Relaxed structures from a DFT study of an O vacancy near the interface of orthorhombic Hf0.5Zr0.5O2(100) on amorphous SiO2

They can include metastable forms and reference structures, such as a clean host or a free molecule. Learned potentials proposed many of the starting structures, and made any amorphous part.

A periodic cell (Hf25O173Si37Zr25, charge -2), relaxed in HSE06:
260
Lattice="11.3069 0 0 0.0483 11.343 0 0 0 25.8547" pbc="T T T"
O 9.698 7.967 0.03
O 11.211 10.227 0.049
O 6.745 1.047 0.189
O 2.898 5.984 0.16
O 4.967 7.625 0.249
O 9.318 1.871 0.283
O 0.37 6.78 0.316
O 7.278 8.841 0.259
O 4.912 4.133 0.407
O 2.455 10.913 0.39
Zr 2.404 1.819 0.989
Zr 9.12 4.116 0.981
Hf 1.109 4.978 1.013
Hf 3.564 9.3 1.115
Zr 11.296 8.578 1.23
Zr 4.649 5.825 1.335
Zr 6.832 10.676 1.319
Hf 5.905 2.778 1.384
Hf 8.225 7.384 1.419
Hf 10.458 0.592 1.457
O 4.237 1.613 1.796
O 8.785 10.748 1.763
O 10.914 3.69 1.851
O 6.597 6.189 1.874
O 1.864 8.446 1.891
O 7.68 3.312 2.437
O 5.304 10.079 2.426
O 0.926 1.077 2.459
O 2.008 3.385 2.455
O 3.162 5.572 2.646
O 8.887 5.599 2.587
O 9.894 7.922 2.573
O 4.152 7.901 2.677
O 11.022 10.22 2.685
O 6.467 1.005 2.758
O 0.688 6.144 2.92
O 7.471 8.702 2.948
O 5.277 4.064 2.99
O 3.008 10.735 3.031
O 9.781 1.612 3.108
Zr 4.595 0.5 3.659
Zr 0.244 2.829 3.654
Zr 7.062 5.11 3.676
Zr 2.418 7.33 3.656
Zr 9.261 9.691 3.749
Hf 3.416 4.074 4.037
Hf 10.302 6.288 4.045
Hf 5.652 8.591 4.003
Hf 1.244 10.872 4.003
Hf 7.941 1.795 4.057
O 3.51 1.988 4.47
O 10.338 4.224 4.515
O 5.844 6.537 4.465
O 1.248 8.802 4.501
O 8.091 11.091 4.578
O 0.505 1.267 5.03
O 7.287 3.546 5.051
O 2.75 5.811 5.109
O 9.567 8.085 5.051
O 5.053 10.338 5.053
O 1.68 3.539 5.237
O 8.481 5.804 5.216
O 10.668 10.381 5.24
O 6.174 1.282 5.334
O 3.948 8.066 5.257
O 4.67 4.259 5.701
O 0.193 6.512 5.696
O 6.976 8.834 5.677
O 2.468 11.094 5.71
O 9.16 2.001 5.763
Zr 2.312 1.794 6.319
Zr 9.091 4.062 6.325
Zr 4.57 6.338 6.306
Zr 11.338 8.652 6.318
Zr 6.851 10.897 6.353
Hf 8.129 7.413 6.612
Hf 3.596 9.662 6.63
Hf 10.346 0.587 6.671
Hf 5.838 2.871 6.687
Hf 1.353 5.136 6.668
O 6.422 6.178 7.073
O 1.927 8.483 7.096
O 4.116 1.746 7.225
O 10.933 3.982 7.161
O 8.641 10.848 7.321
O 0.798 1.188 7.594
O 9.895 7.911 7.617
O 7.609 3.447 7.704
O 3.141 5.662 7.673
O 5.334 10.232 7.664
O 11.15 10.225 7.702
O 8.773 5.672 7.841
O 6.5 1.214 7.921
O 1.977 3.407 7.942
O 4.278 7.977 7.86
O 0.758 6.253 8.337
O 7.433 8.409 8.298
O 9.747 1.768 8.431
O 5.235 3.984 8.416
O 3.021 10.799 8.368
Zr 6.937 5.235 8.905
Zr 2.5 7.422 8.872
Zr 4.816 0.545 9.027
Zr 0.166 2.897 8.956
Hf 1.157 10.831 9.121
Hf 10.206 6.472 9.162
Zr 8.742 9.83 9.192
Hf 5.685 8.789 9.297
Hf 7.912 1.887 9.373
Hf 3.427 3.99 9.356
O 1.207 8.778 9.616
O 5.725 6.635 9.682
O 10.335 4.383 9.83
O 3.545 1.947 9.996
O 0.605 1.239 10.092
O 2.742 5.801 10.235
O 9.615 8.16 10.246
O 10.624 10.402 10.324
O 7.296 3.716 10.412
O 8.428 5.981 10.387
O 3.865 8.155 10.504
O 4.863 10.414 10.503
O 6.167 1.487 10.608
O 1.605 3.541 10.63
O 7.229 9.052 10.836
O 0.043 6.594 10.987
O 9.155 2.252 11.13
O 4.666 4.309 11.051
O 2.158 10.856 11.125
Zr 4.477 6.406 11.408
Zr 0.157 8.725 11.409
Zr 2.166 1.538 11.491
Zr 9.055 4.289 11.462
Zr 6.757 11.011 11.581
Hf 9.962 0.44 11.652
Hf 1.238 5.292 11.823
Hf 8.303 7.565 11.818
Hf 5.913 3.075 12.115
O 6.423 6.42 12.119
Hf 3.423 9.575 12.191
O 1.848 8.313 12.254
O 10.87 4.03 12.518
O 0.287 1.524 12.606
O 8.442 11.19 12.593
O 3.012 5.851 12.804
O 3.478 1.015 12.94
O 9.942 8.19 12.889
O 10.97 10.36 12.927
O 8.809 5.83 12.985
O 6.07 1.315 13.118
O 4.644 7.771 13.119
O 5.187 10.404 13.131
O 7.451 3.853 13.245
O 1.899 3.331 13.279
Si 0.295 2.907 13.398
Si 6.136 7.298 13.511
O 7.312 8.35 13.461
O 4.544 3.477 13.589
O 0.81 5.912 13.749
Si 4.798 0.519 13.76
Si 10.365 9.308 13.999
Si 7.823 5.205 14.125
O 2.745 9.929 14.111
Si 2.288 6.188 14.28
Si 3.166 3.577 14.371
O 6.519 6.105 14.589
O 0.335 8.797 14.831
O 11.055 2.718 14.866
Si 1.926 9.003 15.109
O 9.23 9.607 15.126
O 2.896 4.959 15.158
O 2.56 7.505 15.151
O 4.759 0.723 15.396
O 2.868 2.429 15.486
O 8.685 5.029 15.488
O 0.37 0.329 15.984
Si 11.074 1.801 16.184
Si 4.11 1.876 16.345
O 5.078 3.183 16.546
O 9.548 7.373 16.478
O 9.522 1.614 16.603
Si 9.26 8.965 16.619
O 1.849 9.609 16.649
Si 9.411 5.788 16.723
O 10.801 5.024 17.062
Si 0.598 10.511 17.121
O 0.549 2.652 17.318
O 7.507 3.089 17.358
O 7.84 9.17 17.442
O 10.502 9.699 17.382
Si 6.044 3.598 17.764
O 3.68 1.44 17.861
Si 8.717 2.185 17.871
Si 11.092 3.827 18.123
O 8.635 5.583 18.115
O 6.099 5.174 18.166
O 0.902 11.324 18.5
O 8.115 0.951 18.706
O 9.75 3.109 18.721
Si 7.114 8.929 18.897
Si 7.345 5.823 19.013
O 5.559 2.766 19.061
O 5.497 9.062 19.19
Si 4.248 1.865 19.331
O 0.672 4.342 19.344
O 7.34 7.395 19.306
O 1.314 6.894 19.701
O 7.814 9.97 19.918
Si 8.485 0.066 19.998
Si 0.354 10.939 19.968
O 4.689 0.538 20.116
O 0.596 9.364 20.059
O 10.104 11.229 20.095
O 3.303 2.665 20.395
O 7.463 5.075 20.432
Si 1.18 5.433 20.386
O 3.116 8.711 20.427
Si 1.577 8.228 20.582
Si 4.723 8.796 20.614
O 2.645 5.084 20.932
O 1.012 0.412 21.152
O 8.033 0.88 21.293
O 5.087 4.345 21.258
O 5.232 7.458 21.371
Si 3.571 3.891 21.457
Si 4.691 0.177 21.699
Si 6.595 4.619 21.713
O 0.203 5.53 21.675
O 5.088 9.956 21.686
O 1.068 7.947 22.095
O 7.257 3.26 22.256
O 3.275 0.42 22.373
Si 7.26 1.665 22.439
O 5.759 1.079 22.503
Si 1.702 0.636 22.585
O 6.527 5.777 22.843
Si 0.473 6.627 22.851
Si 5.488 7.026 22.917
O 3.347 3.646 23.043
O 1.387 2.112 23.166
O 4.114 6.668 23.659
O 10.423 6.758 23.705
O 1.25 10.902 23.693
O 8.072 1.394 23.808
O 6.179 8.226 23.772
O 1.653 6.229 23.851
Si 2.489 2.832 24.168
Si 2.859 6.941 24.691
O 3.292 1.714 24.983
O 2.707 8.468 25.174
Si 7.929 1.893 25.317
Si 10.212 6.431 25.303
Si 5.886 8.667 25.288
Si 1.149 11.076 25.287
O 1.864 3.566 25.519
O 10.699 4.797 25.564
O 7.448 3.394 25.662
O 5.216 10.089 25.67
O 0.589 1.196 25.793
O 8.656 5.885 25.834

A periodic cell (Hf50O347Si74Zr50, charge +2), relaxed in HSE06:
521
Lattice="11.3553 11.343 0 -11.2586 11.343 0 0 0 25.8547" pbc="T T T"
O -1.616 7.973 0.033
O -1.564 19.311 0.009
O -0.098 10.244 0.065
O -0.064 21.596 0.063
O 2.886 5.993 0.158
O -6.349 7.644 0.233
O 4.967 7.636 0.229
O -4.511 12.394 0.188
O 6.802 12.391 0.201
O 2.932 17.334 0.151
O 0.349 6.771 0.332
O -4.037 8.838 0.267
O 7.279 8.837 0.257
O -1.942 13.212 0.283
O 9.363 13.217 0.298
O 0.399 18.11 0.313
O -8.86 10.912 0.384
O 2.462 10.91 0.385
O -6.36 15.461 0.417
O 4.95 15.455 0.437
Zr -2.13 15.446 0.945
Hf 1.147 16.304 0.948
Zr -2.187 4.112 0.962
Hf 1.098 4.962 0.958
Hf -7.75 9.28 1.046
Hf 3.563 9.267 1.038
Zr -8.842 13.165 0.959
Zr 2.476 13.16 0.96
Zr -0.013 8.582 1.212
Zr 0.039 19.922 1.192
Zr 4.649 5.83 1.293
Zr -4.472 10.678 1.294
Zr 6.839 10.667 1.296
Zr 4.699 17.18 1.284
Hf -3.08 7.386 1.409
Hf -0.791 11.933 1.442
Hf -5.342 14.109 1.367
Hf 5.976 14.108 1.386
Hf -3.024 18.72 1.391
Hf 10.51 11.935 1.452
O -2.513 10.737 1.766
O 8.794 10.738 1.781
O -7.018 12.949 1.801
O 4.302 12.941 1.812
O -0.332 15.034 1.847
O -0.396 3.704 1.866
O -4.718 6.19 1.882
O 1.863 8.454 1.897
O -4.662 17.528 1.869
O 1.909 19.789 1.893
O -5.989 10.089 2.424
O 5.323 10.085 2.428
O -3.565 14.654 2.435
O 0.924 1.084 2.482
O 2.014 3.392 2.458
O 0.987 12.416 2.47
O 2.085 14.729 2.465
O 7.748 14.659 2.457
O -2.417 5.603 2.601
O -1.403 7.922 2.575
O 4.163 7.903 2.649
O -2.357 16.931 2.574
O -1.348 19.257 2.55
O 3.208 5.574 2.659
O -7.146 7.913 2.658
O -0.273 10.22 2.703
O 3.275 16.918 2.658
O -0.226 21.557 2.703
O 6.544 12.347 2.78
O -4.781 12.357 2.757
O 0.709 6.148 2.949
O 0.774 17.477 2.926
O -3.82 8.685 2.97
O 7.489 8.69 2.951
O -5.965 15.369 3.013
O 5.359 15.358 3.037
O -1.512 1.62 3.131
O -8.299 10.746 3.056
O 3.023 10.742 3.067
O -1.457 12.958 3.113
Zr 0.256 2.833 3.628
Zr 2.426 7.32 3.608
Zr -6.668 11.847 3.622
Zr 4.646 11.841 3.622
Zr 0.326 14.169 3.615
Zr -4.195 16.431 3.632
Zr 2.483 18.66 3.602
Zr -4.247 5.11 3.658
Zr -2.039 9.692 3.724
Zr 9.269 9.674 3.717
Hf 3.422 4.06 4.014
Hf -1 6.302 4.019
Hf -5.658 8.592 3.966
Hf 5.649 8.583 3.956
Hf -10.056 10.882 3.993
Hf 1.259 10.871 3.994
Hf -3.303 13.139 4.02
Hf 8.008 13.154 4.045
Hf 3.493 15.408 4.016
Hf -0.934 17.613 3.995
O -0.961 4.238 4.546
O -5.473 6.531 4.484
O 5.857 6.536 4.47
O 1.259 8.78 4.518
O -3.2 11.094 4.544
O -7.765 13.316 4.488
O 3.593 13.323 4.508
O -0.88 15.566 4.529
O 1.316 20.135 4.506
O 8.145 11.101 4.595
O -6.243 10.342 5.044
O 0.587 12.615 5.043
O -1.668 19.397 5.028
O 0.498 1.27 5.064
O 2.753 5.805 5.121
O -1.723 8.095 5.066
O 5.086 10.342 5.066
O -3.95 14.879 5.059
O 7.364 14.903 5.088
O 2.829 17.15 5.114
O 1.678 3.538 5.247
O -2.831 5.834 5.223
O 1.758 14.877 5.244
O -2.765 17.113 5.176
O -7.353 8.081 5.266
O 3.956 8.078 5.253
O -0.58 10.371 5.281
O -0.564 21.7 5.287
O -5.06 12.624 5.352
O 6.263 12.633 5.373
O 6.997 8.827 5.643
O 0.181 6.52 5.734
O -4.337 8.826 5.674
O -8.852 11.083 5.743
O 2.49 11.079 5.746
O -6.575 15.591 5.705
O 4.744 15.595 5.739
O 0.263 17.856 5.705
O -2.063 13.353 5.756
O 9.219 13.359 5.808
Zr 0.161 19.95 6.238
Zr -2.186 4.098 6.285
Zr 4.571 6.322 6.254
Zr 0.086 8.626 6.271
Zr -4.445 10.883 6.295
Zr 6.87 10.883 6.274
Zr -8.961 13.13 6.296
Zr 2.397 13.131 6.297
Zr -2.126 15.39 6.28
Zr 4.635 17.694 6.276
Hf -3.152 18.697 6.497
Hf -3.172 7.441 6.59
Hf -7.655 9.68 6.613
Hf 3.672 9.677 6.619
Hf 10.392 11.938 6.645
Hf -0.871 11.965 6.614
Hf 1.454 16.465 6.639
Hf 1.36 5.123 6.661
Hf -5.396 14.216 6.656
Hf 5.898 14.22 6.681
O -4.829 17.494 7.05
O -4.872 6.257 7.12
O 1.943 8.581 7.142
O 1.991 19.887 7.136
O -0.372 3.958 7.204
O -2.621 10.852 7.189
O -7.131 13.095 7.197
O -0.285 15.346 7.189
O 8.626 10.823 7.339
O 4.218 13.061 7.258
O 0.784 1.137 7.642
O -1.407 7.976 7.649
O 0.901 12.473 7.599
O -1.372 19.262 7.594
O 3.147 5.657 7.69
O 5.464 10.222 7.716
O -5.914 10.256 7.668
O -3.625 14.763 7.715
O 3.223 17.012 7.694
O -2.523 5.714 7.839
O 4.303 7.976 7.832
O -0.257 10.222 7.829
O 7.686 14.816 7.752
O -2.459 16.995 7.79
O -0.208 21.504 7.802
O -7.021 7.995 7.871
O 2.082 14.728 7.941
O 1.973 3.389 7.955
O -4.735 12.506 7.994
O 6.61 12.512 8.028
O 7.505 8.381 8.22
O 0.764 6.276 8.343
O -3.782 8.596 8.325
O 0.856 17.623 8.321
O -8.268 10.846 8.381
O 3.128 10.798 8.418
O -1.464 13.111 8.432
O -6.01 15.301 8.42
O 5.328 15.319 8.442
O -1.584 1.685 8.498
Zr 9.213 9.486 8.795
Zr -4.362 5.289 8.912
Zr 2.508 7.444 8.866
Zr -2.071 9.756 8.885
Zr 0.267 14.203 8.931
Zr -4.301 16.557 8.864
Zr 2.58 18.784 8.877
Zr 0.158 2.891 8.975
Zr 4.858 11.941 9.037
Zr -6.512 11.997 8.959
Hf -10.113 10.842 9.133
Hf 1.247 10.814 9.147
Hf -0.979 17.64 9.12
Hf -1.088 6.444 9.179
Hf 5.713 8.69 9.228
Hf 3.428 4.048 9.33
Hf -5.598 8.741 9.293
Hf 7.949 13.454 9.323
Hf -3.319 13.283 9.353
Hf 3.51 15.379 9.364
O 5.731 6.627 9.636
O 1.27 20.159 9.649
O -5.593 6.651 9.691
O 1.213 8.766 9.657
O -1.008 4.372 9.814
O -0.919 15.669 9.834
O -2.984 11.303 9.991
O -7.721 13.333 9.987
O 0.731 12.562 10.09
O 3.703 13.305 10.069
O -1.494 19.376 10.15
O 0.574 1.206 10.186
O -1.699 8.178 10.235
O 2.818 17.167 10.248
O 2.742 5.835 10.253
O -6.159 10.492 10.264
O -2.824 17.324 10.336
O -0.749 21.758 10.3
O -2.88 5.993 10.404
O -0.574 10.4 10.364
O 5.21 10.386 10.396
O -3.938 15.075 10.401
O 7.34 15.097 10.439
O -7.417 8.217 10.54
O 3.901 8.188 10.472
O 7.509 9.295 10.506
O 1.603 3.552 10.626
O 6.46 12.656 10.613
O -5.059 12.822 10.634
O 1.696 14.876 10.618
O -4.279 8.997 10.941
O 0.008 6.561 11.016
O -6.568 15.696 11.047
O 0.135 17.885 10.992
O -2.092 2.235 11.073
O -9.073 10.875 11.144
O 2.276 10.867 11.115
O 4.745 15.662 11.07
O -2.119 13.583 11.184
Zr 4.453 6.436 11.408
Zr 0.113 8.683 11.447
Zr 4.518 17.769 11.449
Zr 0.223 20.008 11.41
Zr -2.239 4.307 11.504
Zr -9.034 12.929 11.526
Zr 2.229 12.91 11.517
Zr -2.209 15.655 11.487
Hf -2.938 18.996 11.623
Zr -4.561 11 11.685
Hf -1.286 11.769 11.673
Hf 10.275 11.875 11.663
Hf -3.079 7.587 11.835
Hf 1.265 5.305 11.858
Zr 6.683 10.79 11.911
Hf 1.317 16.598 11.862
O 6.441 6.687 12.017
Hf -5.334 14.439 12.114
Hf 5.968 14.376 12.127
O -4.917 6.424 12.153
O 8.503 11.288 12.231
O 1.816 8.257 12.274
Hf -7.931 9.531 12.311
O 1.879 19.611 12.279
Hf 3.297 9.553 12.357
O -0.413 4.021 12.513
O -0.397 15.362 12.515
O -2.854 11.137 12.607
O 0.32 12.852 12.583
O 0.397 1.555 12.701
O 3.044 5.893 12.832
O 3.074 17.191 12.833
O -1.402 19.635 12.796
O -1.426 8.203 12.88
O -0.355 10.343 12.943
O -2.432 17.312 12.892
O -0.284 21.745 12.948
O -2.536 5.817 12.989
O -7.743 12.421 12.957
O 3.458 12.352 13.013
O 4.593 7.876 13.099
O 7.153 8.808 13.055
O -6.137 10.457 13.088
O 6.079 12.591 13.145
O -6.682 7.794 13.166
O -5.137 12.673 13.154
O 7.482 15.171 13.235
O -3.866 15.402 13.194
O 1.947 3.393 13.283
O 5.079 10.418 13.262
O 1.933 14.654 13.271
Si 6.146 7.592 13.381
Si 0.32 14.23 13.407
Si 0.349 2.97 13.463
O -4.013 8.323 13.528
Si -5.198 7.282 13.57
O 4.576 14.749 13.573
O -6.68 14.84 13.585
O 0.838 5.881 13.776
Si -6.437 11.915 13.793
O 0.864 17.221 13.763
Si 4.766 11.912 13.86
Si -0.997 9.3 14.025
Si -0.929 20.668 13.987
O -8.616 9.898 14.149
Si -3.413 16.751 14.07
Si -3.506 5.182 14.151
O 2.614 9.924 14.184
Si 2.308 6.187 14.327
Si 2.333 17.504 14.321
Si 3.217 3.592 14.403
Si 3.207 14.882 14.388
O -4.579 17.856 14.486
O -4.832 6.056 14.604
O 0.271 8.725 14.825
O -0.246 14.024 14.849
O 0.338 20.08 14.767
O -0.243 2.775 14.896
O -2.129 9.624 15.13
O 9.162 9.592 15.078
O 2.957 4.975 15.183
O 2.541 7.512 15.189
Si 1.826 8.97 15.204
O 2.963 16.272 15.162
O 2.574 18.83 15.181
Si 1.904 20.31 15.156
O -6.5 12.06 15.413
O -2.611 16.473 15.433
O -2.63 5.011 15.488
O 4.774 12.086 15.474
O 2.878 13.746 15.492
O -8.376 13.765 15.472
O 0.344 0.361 15.977
O 0.372 11.653 15.991
Si -0.257 1.834 16.212
Si -0.221 13.132 16.196
O -1.823 7.378 16.448
Si -7.156 13.216 16.379
Si 4.097 13.241 16.424
O -6.192 14.525 16.545
O -1.724 18.751 16.467
Si -2.128 8.965 16.629
O -1.771 12.963 16.599
O 9.537 12.997 16.58
O 5.052 14.555 16.581
Si -2.061 20.331 16.614
Si -1.927 5.797 16.737
O 1.737 9.576 16.718
Si -1.87 17.165 16.718
O 1.799 20.94 16.659
O -0.493 16.371 17.016
O -0.53 5.048 17.072
Si 0.584 21.896 17.134
Si 0.502 10.521 17.17
O 0.527 2.674 17.341
O 0.579 14.012 17.287
O 7.498 14.435 17.338
O -0.832 21.103 17.342
O -3.553 9.16 17.422
O 7.772 9.182 17.405
O -0.897 9.705 17.398
O -3.767 14.442 17.357
Si -5.228 14.947 17.774
Si 6.049 14.954 17.79
O -7.598 12.775 17.875
O 3.66 12.794 17.916
Si -2.558 13.539 17.881
Si 8.722 13.55 17.861
Si -0.249 3.85 18.141
O -2.718 5.591 18.109
Si -0.182 15.188 18.099
O -2.657 16.942 18.088
O -5.184 16.525 18.156
O 6.108 16.525 18.19
O -10.454 11.352 18.503
O 0.797 11.363 18.519
O -1.602 3.132 18.708
O -3.137 12.295 18.709
O 8.14 12.301 18.682
O -1.516 14.472 18.708
Si -4.247 8.93 18.899
Si 7.07 8.941 18.884
Si -3.996 5.832 19.03
Si -3.94 17.18 19.005
O -5.717 14.107 19.059
O 5.577 14.103 19.076
O -5.858 9.071 19.19
O 5.458 9.071 19.179
O -4.004 7.402 19.315
O 7.317 7.41 19.283
O 0.725 15.717 19.294
O 0.642 4.351 19.358
Si -7.026 13.209 19.351
Si 4.268 13.211 19.38
O 1.291 6.904 19.703
O 1.353 18.259 19.687
O -3.526 9.97 19.899
O 7.785 9.983 19.887
Si 0.306 10.946 20.003
Si -2.81 11.405 20.01
Si 8.498 11.423 19.984
O 0.609 20.719 20.045
Si 0.362 22.294 19.976
O 0.578 9.375 20.051
O 10.068 11.243 20.099
O -6.583 11.888 20.138
O 4.722 11.882 20.147
O -1.245 11.217 20.184
O -3.852 5.073 20.44
Si 1.158 5.446 20.39
O -8.224 8.749 20.442
O 3.093 8.726 20.433
O -7.978 14.017 20.398
O 3.326 14.01 20.439
O -3.809 16.427 20.419
Si 1.22 16.793 20.36
Si 1.557 8.239 20.581
Si -6.618 8.812 20.621
Si 4.698 8.8 20.61
Si 1.599 19.591 20.573
O 2.62 5.097 20.944
O 2.676 16.444 20.93
O -10.275 11.765 21.153
O 1.059 11.761 21.157
O -6.187 15.703 21.241
O -3.305 12.222 21.282
O 8.039 12.24 21.274
O 5.121 15.705 21.256
Si 3.558 3.907 21.446
O -6.112 7.463 21.365
O 5.209 7.453 21.353
Si 3.606 15.26 21.462
O 0.233 16.877 21.645
O 0.176 5.54 21.677
O 5.084 9.943 21.695
O -6.232 9.959 21.702
Si -6.584 11.522 21.72
Si 4.736 11.506 21.725
Si -4.677 15.967 21.7
Si 6.631 15.965 21.718
O 1.058 7.958 22.102
O 1.094 19.299 22.09
O -4.026 14.61 22.26
O 7.276 14.607 22.283
O 3.321 11.741 22.409
O -8.008 11.756 22.387
Si -4.038 13.016 22.438
Si 7.289 13.01 22.44
O -5.539 12.435 22.546
O 5.798 12.407 22.542
Si -9.579 11.98 22.576
Si 1.749 11.972 22.584
O -4.796 5.783 22.848
Si 0.451 6.638 22.839
O -4.746 17.12 22.837
Si 0.499 17.97 22.818
Si -5.831 7.03 22.899
Si 5.479 7.024 22.892
O 3.348 3.656 23.04
O 3.393 15.023 23.056
O 1.377 2.109 23.178
O 1.445 13.445 23.182
O 4.105 6.678 23.656
O -0.9 6.77 23.708
O -10.086 10.906 23.693
O 1.234 10.897 23.695
O 4.153 18.026 23.664
O -0.854 18.093 23.685
O -5.126 8.227 23.758
O 6.182 8.221 23.752
O -3.193 12.741 23.796
O 8.125 12.738 23.805
O 1.669 17.569 23.844
O 1.62 6.225 23.86
Si 2.492 2.834 24.143
Si 2.551 14.176 24.151
Si 2.842 6.93 24.663
Si 2.882 18.278 24.66
O -7.961 13.07 24.986
O 3.365 13.074 24.991
O 2.684 8.457 25.173
O 2.721 19.803 25.175
Si -1.108 6.434 25.292
Si -5.414 8.675 25.261
Si 5.899 8.668 25.256
Si -10.17 11.088 25.276
Si 1.15 11.079 25.279
Si -3.327 13.233 25.297
Si 7.982 13.233 25.306
Si -1.057 17.77 25.272
O 1.864 3.565 25.509
O 1.917 14.9 25.514
O -0.565 16.126 25.538
O -0.619 4.789 25.552
O -6.087 10.094 25.659
O 5.226 10.087 25.66
O -3.811 14.733 25.667
O 7.494 14.731 25.68
O 0.59 1.207 25.812
O -2.655 5.886 25.843
O 0.65 12.544 25.806
O -2.602 17.222 25.825
